Relaxed structures: Ti3Si5Ge

In Ti3Si5Ge, every Ti atom was replaced by V, Mo, Hf or Ta. Each began in the structure of Ti3Si5Ge, and the atoms and the lattice relaxed within its symmetry.

Ti3Si5Ge (C2), relaxed in LDA (GPAW):
{"group": "C2", "cell": {"a": 4.689, "b": 8.125, "c": 6.535, "beta": 90.0}, "sites": [["Ge", "2a", 0, 0.1655, 0], ["Si", "2a", 0, 0.8376, 0], ["Si", "4c", 0.2433, 0.9183, 0.3324], ["Si", "4c", 0.2492, 0.0794, 0.6623], ["Ti", "2a", 0, 0.5007, 0], ["Ti", "4c", 0.2492, 0.7504, 0.6651]]}

Ti3Si5Ge (C2), relaxed in r2SCAN-L (VASP):
{"group": "C2", "cell": {"a": 4.751, "b": 8.238, "c": 6.602, "beta": 90.01}, "sites": [["Ge", "2a", 0, 0.1634, 0], ["Si", "2a", 0, 0.8388, 0], ["Si", "4c", 0.2413, 0.9195, 0.3324], ["Si", "4c", 0.247, 0.0785, 0.6618], ["Ti", "2a", 0, 0.5005, 0], ["Ti", "4c", 0.2486, 0.7507, 0.6644]]}

Ti3Si5Ge (C2), relaxed in r2SCAN+SOC (our DFT code):
{"group": "C2", "cell": {"a": 4.741, "b": 8.22, "c": 6.597, "beta": 90.01}, "sites": [["Ge", "2a", 0, 0.8357, 0], ["Si", "2a", 0, 0.161, 0], ["Si", "4c", 0.2414, 0.0809, 0.6675], ["Si", "4c", 0.247, 0.9215, 0.3379], ["Ti", "2a", 0, 0.4994, 0], ["Ti", "4c", 0.2489, 0.2496, 0.3352]]}

Ti3Si5Ge (C2), relaxed in HSE12 (our DFT code):
{"group": "C2", "cell": {"a": 4.722, "b": 8.184, "c": 6.556, "beta": 90.04}, "sites": [["Ge", "2a", 0, 0.8358, 0], ["Si", "2a", 0, 0.1613, 0], ["Si", "4c", 0.2414, 0.0809, 0.6677], ["Si", "4c", 0.2466, 0.9213, 0.3375], ["Ti", "2a", 0, 0.4994, 0], ["Ti", "4c", 0.2487, 0.2495, 0.3353]]}

V3Si5Ge (C2), relaxed in r2SCAN+SOC (our DFT code):
{"group": "C2", "cell": {"a": 4.573, "b": 7.922, "c": 6.362, "beta": 90.04}, "sites": [["Ge", "2a", 0, 0.8351, 0], ["Si", "2a", 0, 0.162, 0], ["Si", "4c", 0.2434, 0.0814, 0.6676], ["Si", "4c", 0.2475, 0.9209, 0.3378], ["V", "2a", 0, 0.4996, 0], ["V", "4c", 0.247, 0.2493, 0.3362]]}

Mo3Si5Ge (C2), relaxed in r2SCAN (our DFT code):
{"group": "C2", "cell": {"a": 4.624, "b": 7.997, "c": 6.611, "beta": 90.25}, "sites": [["Ge", "2a", 0, 0.8362, 0], ["Mo", "2a", 0, 0.4995, 0], ["Mo", "4c", 0.2477, 0.2486, 0.3355], ["Si", "2a", 0, 0.1644, 0], ["Si", "4c", 0.2454, 0.0821, 0.6674], ["Si", "4c", 0.2497, 0.9193, 0.338]]}

Mo3Si5Ge (C2), relaxed in PBEsol (our DFT code):
{"group": "C2", "cell": {"a": 4.612, "b": 7.976, "c": 6.599, "beta": 90.24}, "sites": [["Ge", "2a", 0, 0.8358, 0], ["Mo", "2a", 0, 0.4995, 0], ["Mo", "4c", 0.2478, 0.2486, 0.3355], ["Si", "2a", 0, 0.1647, 0], ["Si", "4c", 0.2459, 0.0822, 0.6675], ["Si", "4c", 0.2499, 0.9191, 0.3377]]}

Mo3Si5Ge (C2), relaxed in r2SCAN+SOC (our DFT code):
{"group": "C2", "cell": {"a": 4.624, "b": 7.997, "c": 6.611, "beta": 90.25}, "sites": [["Ge", "2a", 0, 0.8362, 0], ["Mo", "2a", 0, 0.4995, 0], ["Mo", "4c", 0.2477, 0.2486, 0.3355], ["Si", "2a", 0, 0.1644, 0], ["Si", "4c", 0.2454, 0.0821, 0.6674], ["Si", "4c", 0.2497, 0.9193, 0.338]]}

Mo3Si5Ge (C2), relaxed in HSE12 (our DFT code):
{"group": "C2", "cell": {"a": 4.602, "b": 7.956, "c": 6.57, "beta": 90.26}, "sites": [["Ge", "2a", 0, 0.8363, 0], ["Mo", "2a", 0, 0.4995, 0], ["Mo", "4c", 0.2477, 0.2486, 0.3356], ["Si", "2a", 0, 0.1644, 0], ["Si", "4c", 0.2449, 0.082, 0.6675], ["Si", "4c", 0.2492, 0.9193, 0.3378]]}

Mo3Si5Ge (C2), relaxed in HSE06 (our DFT code):
{"group": "C2", "cell": {"a": 4.611, "b": 7.972, "c": 6.583, "beta": 90.26}, "sites": [["Ge", "2a", 0, 0.8362, 0], ["Mo", "2a", 0, 0.4995, 0], ["Mo", "4c", 0.2477, 0.2486, 0.3356], ["Si", "2a", 0, 0.1645, 0], ["Si", "4c", 0.2451, 0.082, 0.6675], ["Si", "4c", 0.2494, 0.9193, 0.3378]]}

Hf3Si5Ge (C2), relaxed in PBEsol (our DFT code):
{"group": "C2", "cell": {"a": 4.928, "b": 8.555, "c": 6.838, "beta": 90.05}, "sites": [["Ge", "2a", 0, 0.8375, 0], ["Hf", "2a", 0, 0.4994, 0], ["Hf", "4c", 0.2493, 0.2495, 0.3351], ["Si", "2a", 0, 0.1601, 0], ["Si", "4c", 0.2393, 0.0796, 0.6674], ["Si", "4c", 0.2442, 0.9223, 0.3376]]}

Hf3Si5Ge (C2), relaxed in r2SCAN+SOC (our DFT code):
{"group": "C2", "cell": {"a": 4.957, "b": 8.608, "c": 6.853, "beta": 90.04}, "sites": [["Ge", "2a", 0, 0.8384, 0], ["Hf", "2a", 0, 0.4994, 0], ["Hf", "4c", 0.2491, 0.2496, 0.3351], ["Si", "2a", 0, 0.159, 0], ["Si", "4c", 0.2376, 0.0788, 0.6673], ["Si", "4c", 0.2424, 0.9232, 0.3378]]}

Hf3Si5Ge (C2), relaxed in HSE12 (our DFT code):
{"group": "C2", "cell": {"a": 4.958, "b": 8.605, "c": 6.851, "beta": 90.04}, "sites": [["Ge", "2a", 0, 0.8384, 0], ["Hf", "2a", 0, 0.4994, 0], ["Hf", "4c", 0.2489, 0.2496, 0.3351], ["Si", "2a", 0, 0.1593, 0], ["Si", "4c", 0.2381, 0.079, 0.6674], ["Si", "4c", 0.2423, 0.9228, 0.3375]]}

Hf3Si5Ge (C2), relaxed in HSE06 (our DFT code):
{"group": "C2", "cell": {"a": 4.964, "b": 8.616, "c": 6.86, "beta": 90.05}, "sites": [["Ge", "2a", 0, 0.8384, 0], ["Hf", "2a", 0, 0.4995, 0], ["Hf", "4c", 0.2491, 0.2495, 0.3352], ["Si", "2a", 0, 0.1595, 0], ["Si", "4c", 0.2382, 0.0791, 0.6674], ["Si", "4c", 0.2427, 0.9228, 0.3375]]}

Ta3Si5Ge (C2), relaxed in r2SCAN (our DFT code):
{"group": "C2", "cell": {"a": 4.808, "b": 8.34, "c": 6.586, "beta": 90.1}, "sites": [["Ge", "2a", 0, 0.8384, 0], ["Si", "2a", 0, 0.1591, 0], ["Si", "4c", 0.2378, 0.0786, 0.6675], ["Si", "4c", 0.2409, 0.9234, 0.3372], ["Ta", "2a", 0, 0.4996, 0], ["Ta", "4c", 0.2475, 0.2495, 0.3364]]}

Ta3Si5Ge (C2), relaxed in LDA (GPAW):
{"group": "C2", "cell": {"a": 4.764, "b": 8.263, "c": 6.546, "beta": 90.09}, "sites": [["Ge", "2a", 0, 0.8376, 0], ["Si", "2a", 0, 0.1601, 0], ["Si", "4c", 0.2393, 0.0793, 0.6676], ["Si", "4c", 0.2425, 0.9226, 0.3371], ["Ta", "2a", 0, 0.4995, 0], ["Ta", "4c", 0.2478, 0.2495, 0.3361]]}

Ta3Si5Ge (C2), relaxed in r2SCAN-L (VASP):
{"group": "C2", "cell": {"a": 4.823, "b": 8.368, "c": 6.595, "beta": 90.1}, "sites": [["Ge", "2a", 0, 0.8381, 0], ["Si", "2a", 0, 0.1593, 0], ["Si", "4c", 0.2376, 0.0783, 0.6677], ["Si", "4c", 0.2406, 0.9238, 0.3373], ["Ta", "2a", 0, 0.4995, 0], ["Ta", "4c", 0.2471, 0.2494, 0.3369]]}

Ta3Si5Ge (C2), relaxed in r2SCAN+SOC (our DFT code):
{"group": "C2", "cell": {"a": 4.807, "b": 8.337, "c": 6.586, "beta": 90.1}, "sites": [["Ge", "2a", 0, 0.8384, 0], ["Si", "2a", 0, 0.1592, 0], ["Si", "4c", 0.2379, 0.0786, 0.6676], ["Si", "4c", 0.241, 0.9233, 0.3372], ["Ta", "2a", 0, 0.4996, 0], ["Ta", "4c", 0.2475, 0.2495, 0.3364]]}

Hf3Si5Ge (C2), held on the lattice of Ti3Si5Ge, relaxed in r2SCAN (our DFT code):
{"group": "C2", "cell": {"a": 4.741, "b": 8.22, "c": 6.596, "beta": 90.02}, "sites": [["Ge", "2a", 0, 0.8379, 0], ["Hf", "2a", 0, 0.4992, 0], ["Hf", "4c", 0.2492, 0.2497, 0.3348], ["Si", "2a", 0, 0.1591, 0], ["Si", "4c", 0.2388, 0.0796, 0.6673], ["Si", "4c", 0.2429, 0.9225, 0.3374]]}

Hf3Si5Ge (C2), held on the lattice of Ti3Si5Ge, relaxed in PBEsol (our DFT code):
{"group": "C2", "cell": {"a": 4.717, "b": 8.175, "c": 6.577, "beta": 90.02}, "sites": [["Ge", "2a", 0, 0.837, 0], ["Hf", "2a", 0, 0.4992, 0], ["Hf", "4c", 0.2493, 0.2497, 0.3347], ["Si", "2a", 0, 0.1602, 0], ["Si", "4c", 0.2404, 0.0803, 0.6674], ["Si", "4c", 0.2444, 0.9218, 0.3371]]}

Hf3Si5Ge (C2), held on the lattice of Ti3Si5Ge, relaxed in r2SCAN+SOC (our DFT code):
{"group": "C2", "cell": {"a": 4.741, "b": 8.22, "c": 6.597, "beta": 90.01}, "sites": [["Ge", "2a", 0, 0.838, 0], ["Hf", "2a", 0, 0.4993, 0], ["Hf", "4c", 0.2494, 0.2497, 0.3348], ["Si", "2a", 0, 0.1594, 0], ["Si", "4c", 0.2387, 0.0796, 0.6674], ["Si", "4c", 0.2432, 0.9224, 0.3374]]}

Hf3Si5Ge (C2), held on the lattice of Ti3Si5Ge, relaxed in HSE12 (our DFT code):
{"group": "C2", "cell": {"a": 4.721, "b": 8.183, "c": 6.557, "beta": 90.04}, "sites": [["Ge", "2a", 0, 0.8379, 0], ["Hf", "2a", 0, 0.4993, 0], ["Hf", "4c", 0.2493, 0.2496, 0.3348], ["Si", "2a", 0, 0.1596, 0], ["Si", "4c", 0.2389, 0.0797, 0.6675], ["Si", "4c", 0.2431, 0.9222, 0.337]]}

Hf3Si5Ge (C2), held on the lattice of Ti3Si5Ge, relaxed in HSE06 (our DFT code):
{"group": "C2", "cell": {"a": 4.732, "b": 8.201, "c": 6.572, "beta": 90.03}, "sites": [["Ge", "2a", 0, 0.8378, 0], ["Hf", "2a", 0, 0.4993, 0], ["Hf", "4c", 0.2493, 0.2496, 0.3349], ["Si", "2a", 0, 0.1597, 0], ["Si", "4c", 0.239, 0.0798, 0.6675], ["Si", "4c", 0.2433, 0.9222, 0.3371]]}
